Relaxed structures from a DFT study of one added water molecule (whole or as two hydroxyls) in amorphous In-Zn oxide (In:Zn = 1:1)

They can include metastable forms and reference structures, such as a clean host or a free molecule. Learned potentials proposed many of the starting structures, and made any amorphous part.

A periodic cell (H2In36O91Zn36), relaxed in r2SCAN:
165
Lattice="12.7562 0 0 0 12.7562 0 0 0 12.7562" pbc="T T T"
In 8.314 5.9 0.246
O 0.381 7.123 0.221
O 10.87 12.259 0.309
In 8.961 0.81 0.371
In 4.536 7.562 0.358
O 6.839 1.55 0.602
O 2.069 3.698 0.614
O 3.897 11.034 0.669
O 3.459 0.98 0.888
O 6.828 7.27 0.853
In 5.422 12.628 0.9
Zn 4.04 4.272 1.029
In 10.802 4.091 1.126
In 11.053 10.301 1.114
In 2.024 12.143 1.114
O 10.368 6.204 1.183
O 0.584 10.45 1.204
O 10.399 2.058 1.255
O 3.44 6.038 1.251
O 6.596 10.864 1.308
O 9.143 9.459 1.351
Zn 11.764 0.678 1.586
O 7.693 4.603 1.745
Zn 6.782 2.953 1.93
O 0.797 1.165 1.955
Zn 4.949 10.095 2.135
O 8.642 0.187 2.282
In 12.527 6.72 2.305
O 4.894 3.236 2.426
O 12.572 4.565 2.432
O 4.703 8.212 2.371
O 11.675 8.638 2.373
In 1.429 3.249 2.526
Zn 3.879 1.623 2.72
In 8.197 10.994 2.722
O 1.526 7.74 2.949
In 6.637 7.327 2.982
O 5.006 0.09 3.127
In 0.833 9.651 3.135
O 10.175 3.669 3.314
In 3.263 6.691 3.295
O 10.232 10.606 3.328
O 1.954 11.576 3.339
In 9.667 1.604 3.449
Zn 8.615 4.851 3.403
In 9.773 8.509 3.368
O 8.626 6.792 3.509
O 11.436 0.322 3.623
O 7.485 9.195 3.568
O 7.507 2.275 3.666
O 2.575 4.609 3.796
O 5.28 5.958 3.94
O 2.436 1.853 3.997
In 0.717 0.598 4.098
Zn 6.596 0.576 4.101
Zn 4.624 4.135 4.108
O 4.709 10.22 4.193
O 11.786 6.492 4.285
Zn 3.657 11.888 4.346
In 11.658 4.476 4.519
H 4.183 9.446 4.463
O 7.547 11.742 4.656
Zn 11.219 11.363 4.762
O 0.083 2.711 4.977
O 12.658 9.671 4.99
O 8.476 4.804 5.361
O 3.327 7.522 5.361
In 6.662 9.856 5.385
O 9.5 1.58 5.628
In 2.19 3.329 5.621
Zn 8.744 6.747 5.588
Zn 11.849 7.91 5.58
O 9.943 8.351 5.603
In 7.712 2.927 5.65
Zn 5.087 6.725 5.744
O 6.812 7.708 5.731
O 4.364 3.291 5.808
O 0.498 12.303 5.943
O 6.697 1.104 6.143
O 3.666 12.649 6.134
Zn 4.763 1.51 6.34
Zn 11.29 2.238 6.259
Zn 1.089 10.349 6.305
Zn 1.805 7.017 6.433
O 10.44 11.47 6.541
In 8.512 12.484 6.464
O 11.16 4.231 6.615
O 1.795 5.036 6.737
Zn 1.942 0.32 7.006
O 5.307 9.932 7.024
O 8.008 10.449 6.988
Zn 9.754 9.608 7.106
O 12.692 7.099 7.174
O 2.65 10.281 7.382
O 2.039 2.21 7.495
Zn 12.704 5.076 7.535
Zn 7.084 7.054 7.52
Zn 9.392 4.418 7.575
O 5.413 6.007 7.585
Zn 3.872 8.712 7.609
O 7.508 3.405 7.653
O 8.9 6.291 7.71
Zn 3.447 5.35 7.814
O 11.554 1.349 7.915
In 11.935 11.989 7.944
O 12.72 10.038 7.988
In 4.365 11.628 8.011
O 2.769 7.165 8.182
O 4.89 1.002 8.317
Zn 6.792 1.637 8.381
Zn 6.813 9.941 8.385
O 8.303 0.365 8.553
O 1.056 12.667 8.771
Zn 3.542 2.257 8.886
In 6.249 4.5 8.899
In 12.155 8.172 8.913
O 7.377 8.264 9.025
O 10.2 8.975 8.97
In 0.522 2.106 9.107
O 4.165 4.082 9.075
Zn 1.626 10.359 9.086
O 0.177 4.189 9.232
O 9.727 3.427 9.334
In 10.08 1.251 9.486
O 5.917 11.173 9.477
In 9.104 7.128 9.64
O 4.385 8.781 9.581
O 3.173 11.331 9.88
O 10.979 11.988 9.892
O 6.645 2.748 10.116
H 1.32 5.041 10.139
O 11.163 6.528 10.115
O 7.245 5.802 10.216
O 1 8.745 10.185
In 2.776 7.53 10.272
In 5.935 7.513 10.293
O 2.327 1.942 10.422
Zn 2.1 0.014 10.507
In 11.273 4.174 10.548
Zn 10.226 10.282 10.547
In 7.394 12.256 10.455
O 11.799 1.863 10.688
Zn 8.329 3.296 10.822
O 1.961 5.501 10.762
Zn 3.789 4.625 10.911
O 8.693 1.117 11.136
O 4.44 6.43 11.248
In 4.474 10.457 11.232
O 8.479 10.691 11.313
Zn 12.011 0.003 11.47
O 5.609 12.715 11.557
Zn 5.804 1.985 11.686
O 8.976 7.553 11.733
O 5.81 8.966 11.883
O 9.373 4.299 12.037
O 11.473 9.306 11.954
O 1.046 12.224 11.981
O 4.487 3.335 12.113
O 2.968 8.746 12.09
In 11.121 7.134 12.186
Zn 2.778 2.228 12.293
O 12.109 4.665 12.323
In 0.911 9.117 12.335
Zn 1.174 5.28 12.62
In 7.714 9.233 12.681

A periodic cell (H2In36O91Zn36), relaxed in HSE06:
165
Lattice="12.7562 0 0 0 12.7562 0 0 0 12.7562" pbc="T T T"
O 0.346 7.088 0.222
In 8.324 5.899 0.27
O 10.87 12.248 0.327
In 8.955 0.825 0.385
In 4.519 7.568 0.356
O 6.841 1.551 0.615
O 2.068 3.697 0.63
O 3.905 11.034 0.646
O 6.845 7.276 0.845
O 3.459 0.963 0.888
In 5.421 12.63 0.897
Zn 4.039 4.261 1.033
In 10.802 4.087 1.12
In 11.052 10.289 1.113
In 2.028 12.132 1.108
O 10.363 6.188 1.164
O 0.589 10.421 1.186
O 10.391 2.064 1.258
O 3.483 6.038 1.27
O 9.137 9.474 1.35
O 6.606 10.888 1.319
Zn 11.754 0.681 1.6
O 7.686 4.614 1.758
Zn 6.779 2.958 1.947
O 0.791 1.172 1.963
Zn 4.963 10.105 2.129
O 8.663 0.185 2.287
In 12.533 6.719 2.313
O 4.889 3.231 2.436
O 12.566 4.567 2.415
O 4.715 8.223 2.351
O 11.66 8.624 2.377
In 1.418 3.257 2.531
Zn 3.875 1.617 2.717
In 8.201 10.999 2.726
O 1.537 7.75 2.906
In 6.639 7.34 2.957
O 5.011 0.092 3.128
In 0.833 9.645 3.121
O 10.18 3.667 3.319
In 3.268 6.701 3.288
O 10.232 10.604 3.327
O 1.952 11.57 3.316
Zn 8.621 4.859 3.41
In 9.762 8.525 3.374
In 9.668 1.608 3.454
O 8.621 6.809 3.505
O 11.438 0.335 3.635
O 7.478 9.202 3.571
O 7.523 2.273 3.676
O 2.562 4.618 3.792
O 5.291 5.977 3.922
O 2.421 1.864 3.986
In 0.721 0.601 4.082
Zn 6.608 0.573 4.101
Zn 4.604 4.156 4.1
O 4.714 10.219 4.194
O 11.849 6.468 4.296
Zn 3.66 11.884 4.345
In 11.662 4.467 4.513
H 4.193 9.444 4.456
O 7.559 11.74 4.662
Zn 11.219 11.371 4.762
O 0.087 2.726 4.974
O 12.685 9.662 4.974
O 3.329 7.51 5.344
O 8.465 4.801 5.366
In 6.668 9.863 5.39
O 9.503 1.572 5.627
In 2.187 3.331 5.616
Zn 8.718 6.759 5.586
Zn 11.858 7.901 5.575
O 9.956 8.347 5.591
In 7.735 2.917 5.654
Zn 5.107 6.736 5.723
O 4.34 3.279 5.79
O 6.824 7.73 5.764
O 0.5 12.314 5.921
O 6.705 1.109 6.142
O 3.659 12.645 6.138
Zn 4.763 1.507 6.338
Zn 11.296 2.236 6.267
Zn 1.077 10.372 6.313
Zn 1.824 6.999 6.444
O 10.444 11.477 6.547
In 8.514 12.484 6.47
O 11.16 4.23 6.605
O 1.804 5.027 6.743
Zn 1.931 0.329 7.001
O 5.307 9.957 7.022
O 8.01 10.457 6.986
Zn 9.753 9.608 7.095
O 12.701 7.107 7.188
O 2.649 10.291 7.392
O 2.021 2.214 7.493
Zn 12.709 5.072 7.532
O 5.419 5.976 7.547
O 7.506 3.401 7.647
Zn 9.39 4.433 7.569
Zn 7.068 7.049 7.551
Zn 3.876 8.735 7.629
O 8.895 6.302 7.719
Zn 3.465 5.348 7.808
O 11.549 1.339 7.923
O 12.714 10.046 7.994
In 4.363 11.637 8.016
In 11.927 11.989 7.959
O 2.795 7.168 8.189
O 4.88 1.005 8.312
Zn 6.792 1.633 8.381
Zn 6.808 9.948 8.383
O 8.306 0.363 8.56
O 1.046 12.665 8.769
Zn 3.527 2.265 8.883
In 6.248 4.49 8.881
In 12.158 8.172 8.915
O 7.368 8.275 9.041
O 10.21 8.966 8.965
In 0.517 2.102 9.11
O 4.176 4.084 9.079
Zn 1.626 10.356 9.088
O 0.166 4.178 9.231
O 9.732 3.421 9.336
In 10.077 1.246 9.492
O 5.917 11.19 9.477
In 9.099 7.138 9.637
O 4.392 8.783 9.6
O 3.178 11.331 9.89
O 10.976 11.985 9.896
O 6.65 2.753 10.115
H 1.333 5.048 10.137
O 11.148 6.534 10.126
O 7.218 5.815 10.168
O 0.996 8.732 10.188
In 2.783 7.533 10.271
In 5.94 7.525 10.316
O 2.316 1.94 10.418
Zn 2.089 0.009 10.506
In 11.27 4.166 10.536
Zn 10.22 10.275 10.543
In 7.4 12.246 10.467
O 11.79 1.858 10.673
Zn 8.335 3.303 10.81
O 1.963 5.503 10.761
Zn 3.805 4.634 10.91
O 8.7 1.09 11.149
O 4.442 6.443 11.248
In 4.489 10.465 11.225
O 8.464 10.665 11.297
Zn 11.999 0.008 11.483
O 5.633 12.712 11.568
Zn 5.814 1.989 11.691
O 8.96 7.542 11.727
O 5.805 8.973 11.898
O 9.351 4.308 12.044
O 11.471 9.287 11.967
O 1.046 12.29 12.007
O 4.474 3.327 12.111
O 2.947 8.717 12.094
In 11.095 7.135 12.183
Zn 2.767 2.224 12.3
O 12.095 4.607 12.311
In 0.901 9.057 12.349
Zn 1.142 5.243 12.598
In 7.717 9.228 12.681

A periodic cell (In36O90Zn36), relaxed in r2SCAN:
162
Lattice="12.7562 0 0 0 12.7562 0 0 0 12.7562" pbc="T T T"
O 0.471 7.315 0.175
In 4.364 7.742 0.223
In 8.969 0.879 0.319
In 8.457 5.967 0.336
O 10.887 12.258 0.255
O 2.062 3.753 0.549
O 6.827 1.612 0.558
O 6.795 7.296 0.604
O 3.894 11.082 0.717
O 3.439 1.022 0.812
Zn 4.023 4.374 0.944
In 5.43 12.714 0.933
In 10.866 4.131 1.079
O 3.372 6.142 1.132
O 10.437 6.309 1.107
In 11.029 10.299 1.073
In 2.013 12.184 1.088
O 10.431 2.094 1.214
O 0.552 10.516 1.2
O 9.118 9.449 1.284
O 6.601 10.924 1.275
Zn 11.753 0.674 1.541
O 7.569 4.713 1.719
O 0.797 1.171 1.863
Zn 6.741 3.011 1.892
O 8.653 0.221 2.216
In 12.59 6.794 2.239
O 4.714 8.261 2.219
O 4.84 3.304 2.336
O 11.669 8.671 2.344
Zn 4.962 10.185 2.282
O 12.575 4.621 2.377
In 1.449 3.335 2.464
Zn 3.835 1.679 2.665
In 8.195 11.032 2.711
In 6.619 7.378 2.788
O 1.546 7.811 2.987
O 5.005 0.205 3.076
In 0.836 9.718 3.1
O 10.143 3.741 3.24
In 3.294 6.786 3.22
In 9.758 8.519 3.313
O 10.215 10.631 3.255
O 1.952 11.635 3.329
In 9.657 1.652 3.395
Zn 8.537 4.865 3.365
O 8.58 6.816 3.358
O 7.486 9.201 3.515
O 11.431 0.372 3.567
O 7.496 2.31 3.607
O 2.565 4.714 3.767
O 5.269 6.011 3.791
O 2.385 1.962 3.92
In 0.713 0.659 4.037
Zn 4.584 4.177 4.029
Zn 6.585 0.601 4.082
O 11.817 6.531 4.213
O 4.809 10.285 4.191
Zn 3.706 11.799 4.345
In 11.631 4.526 4.463
O 7.574 11.783 4.622
Zn 11.187 11.421 4.684
O 12.581 9.724 4.911
O 0.065 2.788 4.97
O 8.307 4.873 5.275
In 6.556 9.884 5.315
O 3.347 7.448 5.411
Zn 8.621 6.796 5.542
Zn 11.837 7.938 5.508
O 9.916 8.334 5.528
O 9.495 1.618 5.569
In 7.714 2.948 5.604
In 2.179 3.4 5.608
Zn 5.183 6.606 5.628
O 4.35 3.305 5.716
O 6.794 7.744 5.778
O 0.443 12.385 5.883
O 6.682 1.132 6.106
O 3.671 12.681 6.093
Zn 1.014 10.446 6.181
Zn 4.744 1.544 6.3
Zn 11.265 2.294 6.252
In 8.484 12.491 6.431
O 11.079 4.292 6.545
Zn 1.786 6.999 6.465
O 10.395 11.48 6.463
O 1.81 5.071 6.811
Zn 3.743 8.792 6.82
Zn 1.941 0.329 6.931
Zn 9.683 9.633 6.971
O 7.919 10.44 6.971
O 12.692 7.12 7.119
O 5.278 9.898 7.087
O 2.608 10.345 7.194
O 2.047 2.211 7.445
O 5.404 5.841 7.414
Zn 12.656 5.081 7.509
O 7.567 3.384 7.617
Zn 9.373 4.442 7.598
O 8.824 6.313 7.638
Zn 6.935 7.044 7.584
O 11.5 1.353 7.892
Zn 3.454 5.469 7.867
O 12.685 10.069 7.868
In 11.882 12.01 7.881
In 4.39 11.644 7.95
O 3 7.415 8.17
O 4.886 1.017 8.286
Zn 6.806 1.621 8.335
Zn 6.801 9.827 8.413
O 8.31 0.358 8.504
O 1.049 12.637 8.69
In 6.174 4.409 8.783
In 12.13 8.238 8.819
Zn 3.517 2.269 8.87
O 10.158 9.033 8.854
Zn 1.635 10.333 8.917
In 0.52 2.065 9.055
O 0.026 4.061 9.085
O 4.117 4.095 9.065
O 7.202 8.127 9.147
O 9.736 3.459 9.353
In 10.053 1.287 9.5
In 9.184 7.194 9.484
O 5.903 11.133 9.459
O 3.215 11.21 9.77
O 10.973 11.987 9.836
O 11.188 6.616 10.027
O 6.67 2.703 10.058
O 7.386 5.469 10.141
O 0.971 8.808 10.067
In 2.701 7.519 10.224
O 2.323 1.818 10.398
In 7.38 12.27 10.382
Zn 2.08 12.659 10.411
In 11.341 4.122 10.548
Zn 10.203 10.302 10.491
O 11.829 1.817 10.701
Zn 8.259 3.651 10.707
O 2.068 5.653 10.773
Zn 3.765 4.774 10.884
In 6.532 7.232 10.911
O 8.677 1.036 11.098
O 4.576 6.633 11.078
O 8.455 10.697 11.223
In 4.511 10.745 11.348
Zn 12.028 12.686 11.415
O 8.754 7.525 11.552
O 5.587 12.701 11.565
Zn 5.837 2.066 11.656
O 2.981 8.945 11.836
O 5.747 9.101 11.761
O 1.062 11.893 11.841
O 11.429 9.332 11.871
O 4.501 3.431 12.033
O 9.422 4.313 12.09
In 11.278 7.12 12.09
Zn 2.801 2.307 12.216
In 0.893 9.404 12.158
O 12.137 4.853 12.266
Zn 1.273 5.42 12.493
In 7.621 9.438 12.677

A periodic cell (H2In36O91Zn36), relaxed in r2SCAN:
165
Lattice="12.7562 0 0 0 12.7562 0 0 0 12.7562" pbc="T T T"
O 0.452 7.249 0.112
In 8.392 6.048 0.174
O 10.988 12.432 0.183
In 9.026 0.959 0.251
In 4.78 7.691 0.256
O 6.857 1.643 0.51
O 3.951 11.122 0.702
O 3.408 1.041 0.818
O 2.102 3.925 0.795
O 6.972 7.446 0.831
In 5.467 12.74 0.88
Zn 12.016 1.115 1.042
Zn 4.061 4.393 0.983
O 10.401 6.332 1.032
In 10.796 4.273 1.079
In 11.15 10.518 1.116
O 10.431 2.23 1.187
O 3.651 6.213 1.196
O 9.262 9.6 1.247
O 6.676 10.933 1.186
In 2.059 12.191 1.164
O 0.602 10.548 1.278
O 7.791 4.649 1.595
Zn 6.771 3.051 1.839
O 0.812 1.058 2.078
O 8.785 0.29 2.153
Zn 5.039 10.257 2.216
O 12.567 4.789 2.347
In 0.083 6.866 2.26
O 4.934 8.333 2.285
O 4.9 3.369 2.397
O 11.771 8.626 2.396
Zn 3.885 1.722 2.619
In 8.29 11.115 2.6
In 1.476 3.504 2.739
O 1.776 7.934 2.91
O 5.064 0.237 3.007
In 6.802 7.472 3.017
In 3.557 6.957 3.195
In 0.927 9.775 3.189
O 10.45 10.829 3.199
O 10.206 3.819 3.271
Zn 8.55 4.884 3.335
In 9.865 8.673 3.299
In 9.689 1.724 3.382
O 8.815 6.839 3.402
O 2.054 11.635 3.383
O 7.527 2.366 3.543
O 7.747 9.304 3.528
O 5.396 6.059 3.916
Zn 6.627 0.631 4.024
O 2.575 1.988 3.997
O 2.64 4.948 3.991
In 0.82 0.701 4.12
Zn 4.675 4.251 4.085
O 4.932 10.36 4.116
O 11.434 0.808 4.283
In 11.724 4.592 4.44
Zn 3.798 11.83 4.353
O 12.686 6.462 4.541
O 7.676 11.849 4.525
O 0.396 3.063 4.69
Zn 11.259 11.582 4.749
O 12.674 9.707 4.976
O 8.28 4.897 5.264
In 6.634 9.964 5.253
Zn 8.842 6.781 5.445
Zn 1.745 6.383 5.462
O 3.378 7.447 5.546
O 10.081 8.344 5.485
O 9.288 1.672 5.596
In 7.564 2.985 5.56
O 6.875 7.773 5.553
Zn 11.986 7.953 5.647
In 2.348 3.408 5.728
O 4.516 3.363 5.787
Zn 5.188 6.64 5.794
O 0.543 12.333 5.91
O 6.63 1.116 6.033
Zn 11.182 2.039 6.01
O 3.698 12.666 6.119
Zn 4.75 1.529 6.311
Zn 1.103 10.383 6.26
O 11.057 4.098 6.407
In 8.5 12.542 6.384
O 10.434 11.485 6.489
O 1.656 5.039 6.887
O 8.028 10.476 6.857
Zn 2.003 0.285 6.989
Zn 3.804 8.692 7.042
Zn 9.772 9.621 6.983
O 5.351 9.949 6.988
Zn 7.311 7.142 7.332
O 12.513 7.054 7.293
O 2.68 10.299 7.27
Zn 9.334 4.409 7.449
Zn 12.422 5.123 7.373
O 2.095 2.203 7.473
O 7.452 3.458 7.58
O 9.077 6.336 7.613
O 5.614 6.259 7.66
O 11.504 1.342 7.775
In 11.941 11.978 7.87
O 0.005 10.042 7.961
In 4.409 11.6 7.966
O 4.924 1.007 8.304
Zn 6.884 9.993 8.289
Zn 6.798 1.699 8.355
O 8.265 0.404 8.468
In 6.012 4.516 8.678
O 1.058 12.656 8.708
Zn 2.044 4.801 8.791
In 12.118 8.217 8.91
O 7.396 8.293 8.934
O 10.157 8.988 8.889
In 0.481 2.03 8.95
Zn 3.593 2.2 8.976
O 0.105 4.12 9.041
O 3.948 8.206 8.973
Zn 1.744 10.223 8.996
O 3.942 4.124 9.051
O 9.767 3.508 9.244
In 10.028 1.317 9.398
O 5.932 11.131 9.451
In 9.077 7.132 9.597
O 10.889 11.948 9.725
In 5.757 7.477 9.833
O 3.232 11.255 9.824
O 6.582 2.876 10.036
O 7.303 5.717 10.028
O 1.017 8.73 10.141
O 11.171 6.608 10.19
O 2.287 1.861 10.381
Zn 10.121 10.285 10.411
In 7.379 12.299 10.388
Zn 2.097 12.698 10.441
O 11.84 1.645 10.518
Zn 8.204 3.848 10.521
In 11.255 4.424 10.452
In 2.733 7.523 10.484
O 2.059 5.557 10.654
Zn 3.899 4.704 10.938
O 8.678 1.102 11.032
O 4.596 6.491 11.225
O 8.47 10.759 11.248
Zn 12.02 12.422 11.245
In 4.542 10.676 11.349
O 5.583 12.737 11.52
H 12.649 1.913 11.563
Zn 5.817 2.085 11.624
O 9.01 7.711 11.643
O 5.821 9.002 11.584
O 1.083 11.803 11.824
O 9.438 4.492 11.861
O 11.541 9.541 11.905
O 3.057 8.925 12.035
O 4.396 3.324 12.11
In 11.145 7.46 12.197
In 0.994 9.492 12.201
Zn 2.568 2.336 12.331
O 12.253 4.425 12.253
O 0.434 2.126 12.444
H 0.142 3.115 12.479
Zn 1.198 5.389 12.476
In 7.721 9.326 12.591

A periodic cell (H2In36O91Zn36), relaxed in HSE06:
165
Lattice="12.7562 0 0 0 12.7562 0 0 0 12.7562" pbc="T T T"
O 0.425 7.237 0.116
In 8.391 6.049 0.189
O 10.944 12.39 0.173
In 9.013 0.962 0.269
In 4.762 7.705 0.253
O 6.855 1.647 0.523
O 3.981 11.102 0.675
O 3.396 0.995 0.804
O 2.091 3.932 0.82
O 6.977 7.459 0.816
In 5.468 12.739 0.878
Zn 11.976 1.089 1.014
Zn 4.063 4.389 0.982
O 10.386 6.318 1.016
In 10.811 4.277 1.067
In 11.166 10.502 1.129
In 2.076 12.104 1.135
O 10.424 2.242 1.174
O 3.693 6.215 1.219
O 6.705 10.96 1.197
O 9.263 9.622 1.258
O 0.618 10.463 1.268
O 7.756 4.677 1.607
Zn 6.763 3.06 1.854
O 0.732 0.744 2.011
O 8.805 0.305 2.172
Zn 5.084 10.269 2.219
O 12.559 4.834 2.332
In 0.075 6.893 2.264
O 4.945 8.347 2.268
O 4.885 3.365 2.408
O 11.742 8.617 2.41
Zn 3.869 1.706 2.592
In 8.312 11.127 2.611
In 1.514 3.674 2.793
O 1.782 7.919 2.905
O 5.081 0.249 2.996
In 6.808 7.489 2.979
In 3.58 6.988 3.193
In 0.956 9.761 3.195
O 10.466 10.841 3.208
O 10.221 3.832 3.257
Zn 8.563 4.896 3.332
In 9.858 8.688 3.317
In 9.701 1.747 3.383
O 8.797 6.858 3.395
O 2.111 11.568 3.382
O 7.752 9.31 3.529
O 7.551 2.386 3.552
O 2.494 2.022 3.893
O 5.416 6.09 3.911
Zn 6.65 0.639 4.014
In 0.839 0.664 4.042
O 2.674 5.018 4.012
Zn 4.675 4.278 4.081
O 4.986 10.365 4.119
O 11.463 0.883 4.282
In 11.705 4.616 4.444
Zn 3.821 11.802 4.371
O 12.688 6.456 4.545
O 7.697 11.854 4.532
O 0.428 3.171 4.674
Zn 11.251 11.653 4.744
O 12.724 9.666 4.971
O 8.314 4.888 5.273
In 6.66 9.966 5.263
Zn 8.799 6.809 5.437
Zn 1.766 6.388 5.471
O 3.391 7.476 5.546
O 10.083 8.347 5.482
O 9.295 1.656 5.593
In 7.607 2.979 5.568
O 6.906 7.79 5.6
Zn 11.989 7.946 5.645
O 4.444 3.331 5.746
In 2.321 3.404 5.742
Zn 5.203 6.674 5.784
O 0.542 12.344 5.851
O 6.64 1.134 6.021
Zn 11.18 2.041 6.032
O 3.689 12.669 6.122
Zn 4.76 1.522 6.311
Zn 1.093 10.405 6.267
O 11.062 4.095 6.407
In 8.495 12.548 6.395
O 10.438 11.507 6.486
O 1.665 5.043 6.897
O 8.032 10.494 6.867
Zn 1.978 0.292 6.965
Zn 9.774 9.633 6.972
O 5.35 9.98 6.982
Zn 3.808 8.715 7.054
O 12.503 7.051 7.304
O 2.677 10.314 7.282
Zn 12.434 5.117 7.375
Zn 7.294 7.108 7.379
O 2.065 2.201 7.475
Zn 9.336 4.424 7.451
O 7.434 3.464 7.575
O 5.598 6.229 7.64
O 9.072 6.341 7.642
O 11.499 1.332 7.796
In 11.923 11.974 7.887
O 12.748 10.051 7.96
In 4.406 11.61 7.969
O 4.919 1.011 8.299
Zn 6.871 9.989 8.286
Zn 6.799 1.706 8.367
O 8.27 0.416 8.476
In 6.001 4.514 8.676
O 1.048 12.645 8.689
Zn 2.042 4.79 8.801
In 12.119 8.22 8.903
O 10.167 8.982 8.886
In 0.472 2.016 8.967
Zn 3.574 2.19 8.979
O 3.974 8.188 8.979
O 7.382 8.297 8.954
Zn 1.736 10.234 8.997
O 0.097 4.104 9.052
O 3.944 4.11 9.059
O 9.777 3.498 9.255
In 10.033 1.308 9.426
O 5.935 11.151 9.444
In 9.077 7.155 9.601
O 10.874 11.933 9.723
O 3.246 11.257 9.828
In 5.766 7.481 9.866
O 6.583 2.887 10.042
O 7.278 5.727 10.003
O 1.019 8.717 10.123
O 11.161 6.614 10.195
O 2.271 1.839 10.385
In 11.242 4.448 10.444
Zn 10.116 10.27 10.421
In 7.39 12.285 10.394
Zn 2.073 12.676 10.439
O 11.855 1.599 10.53
Zn 8.2 3.882 10.5
In 2.745 7.528 10.471
O 2.065 5.575 10.652
Zn 3.902 4.71 10.937
O 8.687 1.064 11.051
O 4.6 6.496 11.234
O 8.443 10.72 11.222
In 4.564 10.69 11.335
Zn 12.005 12.387 11.255
O 5.609 12.729 11.529
H 12.655 1.899 11.582
Zn 5.82 2.092 11.633
O 9.001 7.702 11.644
O 5.813 9.014 11.6
O 1.07 11.742 11.804
O 9.422 4.513 11.856
O 11.533 9.515 11.913
O 3.039 8.896 12.033
O 4.374 3.318 12.109
O 12.237 4.416 12.233
In 11.127 7.45 12.197
In 0.98 9.444 12.191
Zn 2.559 2.318 12.355
O 0.422 2.13 12.46
H 0.131 3.109 12.478
Zn 1.176 5.385 12.46
In 7.726 9.329 12.604
